Relaxed structures from a DFT study of these cases:
- bulk wurtzite GaN; stress-free
- bulk hcp Re; stress-free
- a shorted capacitor of wurtzite GaN (0001) between Re(0001) electrodes; 8 cation planes thick, hcp Re strained to fit the film, abrupt single-domain model

They can include metastable forms, forms that only their symmetry keeps from distorting, and reference structures, such as a clean host or a free molecule. Many lattices were held, and may come from another functional. Learned potentials proposed many of the starting structures, and made any amorphous part.

A periodic stack of film and electrode (24 Ga, 24 N and 24 Re atoms), relaxed in r2SCAN+rVV10 with its third lattice vector free:
72
Lattice="0 5.5101 0 -4.7719 2.7551 0 0.7406 1.2377 34.3379" pbc="T T T"
Ga -1.591 2.706 0.019
Ga -0.021 5.448 0.073
N -3.171 5.457 1.948
N -1.617 2.691 1.964
N -0.023 5.477 2.004
Ga -3.19 3.629 2.621
Ga -0.01 3.615 2.594
Ga -1.613 6.38 2.64
N -0.013 3.615 4.544
N -3.193 3.621 4.561
N -1.609 6.375 4.574
Ga -1.603 2.703 5.21
Ga -3.2 5.456 5.213
Ga -0.013 5.452 5.203
N -0.011 5.45 7.147
N -1.601 2.698 7.151
N -3.194 5.452 7.153
Ga -3.193 3.613 7.8
Ga -0.011 3.615 7.803
Ga -1.6 6.369 7.799
N -3.198 3.608 9.74
N -0.017 3.609 9.744
N -1.607 6.364 9.742
Ga -1.61 2.69 10.39
Ga -3.199 5.444 10.39
Ga -0.017 5.446 10.392
N -1.609 2.69 12.332
N -3.198 5.441 12.332
N -0.014 5.445 12.333
Ga -3.197 3.607 12.992
Ga -0.017 3.607 12.978
Ga -1.607 6.362 12.977
N -3.195 3.606 14.942
N -0.015 3.606 14.917
N -1.605 6.362 14.914
Ga -1.596 2.681 15.573
Ga -0.025 5.439 15.572
Ga -3.195 5.455 15.57
N -1.582 2.671 17.521
N -0.035 5.43 17.515
N -3.191 5.465 17.514
Ga 0.033 1.745 18.225
Ga -1.642 4.498 18.225
Ga -3.199 7.322 18.226
Re -3.211 3.582 20.631
Re -0.889 2.254 20.692
Re -0.767 5.012 20.698
Re -3.208 6.27 20.691
Re -1.628 3.623 22.784
Re -4.028 4.948 22.782
Re -1.624 6.346 22.781
Re -3.981 7.712 22.784
Re -0.817 2.221 25.116
Re -3.197 3.588 25.118
Re -0.807 4.972 25.11
Re -3.196 6.338 25.11
Re -3.994 4.969 27.249
Re -1.609 3.596 27.257
Re -1.607 6.353 27.259
Re -3.988 7.729 27.253
Re -0.808 2.231 29.581
Re -3.216 3.595 29.605
Re -0.81 4.966 29.573
Re -3.212 6.352 29.585
Re -1.574 6.39 31.582
Re -1.669 3.677 31.679
Re -4.007 7.696 31.705
Re -3.888 4.959 31.767
N -0.823 2.122 33.526
N -2.488 4.838 33.67
N -4.037 7.631 33.858
Ga -2.442 6.7 34.324
